Relaxed structures from a DFT study of the aqueous cleavage of the Zn-O bond of Zn(OH)(H2O)2-OGa(OH)2(H2O) (a cluster model of an oxide of In, Ga, Zn or Sn, such as IGZO or ITO) by HF2⁻; 3 further explicit waters

They can include metastable forms and fragments. Learned potentials proposed many of the starting structures.

The reactants' complex (2 F, 1 Ga, 16 H, 10 O and 1 Zn atoms, charge -1, singlet), relaxed in B3LYP-D4 in a continuum of water:
30
pbc="F F F"
O -1.63 -2.586 -0.91
Ga -1.485 -0.73 -0.964
O -2.173 0.146 -2.452
O -2.168 -0.014 0.592
O 0.379 -0.374 -1.142
Zn 1.572 -0.053 0.382
O 2.296 -1.898 0.721
O 2.613 1.55 -0.21
O 0.745 0.497 2.121
F 0.803 3.105 -0.809
F -0.95 -1.244 2.701
O 0.063 -3.111 1.206
O -0.899 2.378 1.106
O 0.075 1.739 -2.949
H -1.339 -2.991 -1.741
H -3.087 0.434 -2.318
H 1.464 -2.461 0.917
H -1.814 -0.49 1.379
H 2.876 -1.982 1.495
H 3.18 1.94 0.473
H 1.901 2.267 -0.46
H 0.076 -0.215 2.421
H 0.185 1.292 1.902
H 0.492 0.319 -1.832
H -0.341 -2.447 1.834
H -0.505 -3.035 0.397
H -0.328 2.649 0.343
H -1.418 1.59 0.807
H -0.84 1.399 -2.834
H 0.256 2.327 -2.172

The products' complex (2 F, 1 Ga, 16 H, 10 O and 1 Zn atoms, charge -1, singlet), relaxed in B3LYP-D4 in a continuum of water:
30
pbc="F F F"
O 2.668 -0.739 1.176
Ga 0.928 -1.342 0.875
O -0.174 -0.228 1.912
O 0.524 -3.072 1.437
O 0.586 -1.133 -0.943
Zn -0.907 1.995 -0.73
O 0.1 2.338 1.175
O 0.874 1.365 -1.543
O -2.077 0.616 0.283
F -2.076 -1.263 -1.498
F -1.527 3.767 -1.032
O -1.801 1.112 -2.549
O 2.729 1.845 0.429
O -2.042 -3.321 0.276
H 3.325 -1.261 0.691
H -0.31 -0.553 2.814
H 0.044 1.453 1.623
H 1.104 -3.731 1.026
H 1.063 2.433 1.005
H 0.827 0.36 -1.387
H 1.635 1.65 -0.984
H -2.202 -0.155 -0.34
H -1.51 0.241 1.012
H -0.365 -1.27 -1.16
H -1.961 0.157 -2.31
H -2.677 1.481 -2.74
H 3.62 2.222 0.449
H 2.808 0.894 0.728
H -2.059 -2.585 -0.377
H -1.147 -3.276 0.683

An intermediate (2 F, 1 Ga, 16 H, 10 O and 1 Zn atoms, charge -1, singlet), relaxed in B3LYP-D4 in a continuum of water:
30
pbc="F F F"
O -0.623 -3.987 0.171
Ga -0.9 -2.168 0.03
O -0.008 -1.43 -1.451
O -2.711 -1.773 0.092
O -0.137 -1.23 1.482
Zn 1.626 -0.288 1.387
O 2.313 -0.691 -0.462
O -2.877 0.937 -0.079
O 1.052 1.643 1.571
F 2.899 -0.749 2.707
F 1.084 2.773 -0.668
O -1.53 1.065 2.23
O -0.745 1.225 -1.795
O 3.169 1.575 -1.562
H 0.28 -4.227 -0.086
H -0.051 -1.991 -2.24
H 2.669 0.122 -0.925
H -3.218 -2.283 -0.558
H 1.508 -0.99 -0.982
H -2.916 -0.054 -0.063
H -2.141 1.126 -0.714
H 0.107 1.619 1.862
H 1.061 2.131 0.677
H -0.764 -0.575 1.863
H -2.078 1.334 2.982
H -2.11 1.112 1.418
H -0.046 1.792 -1.38
H -0.432 0.295 -1.702
H 2.373 2.112 -1.275
H 3.147 1.573 -2.531

An intermediate (2 F, 1 Ga, 16 H, 10 O and 1 Zn atoms, charge -1, singlet), relaxed in B3LYP-D4 in a continuum of water:
30
pbc="F F F"
O 0.364 -2.921 1.018
Ga -0.126 -1.459 -0.023
O 1.308 -1.194 -1.203
O -1.795 -1.531 -0.823
O -0.099 0.114 0.991
Zn 1.478 1.3 1.173
O 2.612 -2.123 2.301
O -1.846 0.701 -2.431
O 2.917 -0.055 0.604
F 1.804 1.984 2.911
F 1.438 2.656 -0.198
O -3.006 2.526 -0.829
O 0.869 1.241 -2.394
O -2.475 1.278 1.525
H -0.346 -3.21 1.61
H 1.565 -1.994 -1.686
H 3.274 -2.827 2.226
H -1.942 -2.368 -1.29
H 1.789 -2.488 1.874
H -1.873 -0.133 -1.897
H -0.887 0.944 -2.45
H 2.509 -0.498 -0.192
H 2.931 -0.79 1.278
H -0.98 0.526 1.186
H -2.606 1.866 -1.461
H -3.948 2.554 -1.053
H 1.071 1.83 -1.626
H 1.091 0.339 -2.059
H -2.714 1.78 0.703
H -2.377 1.951 2.215
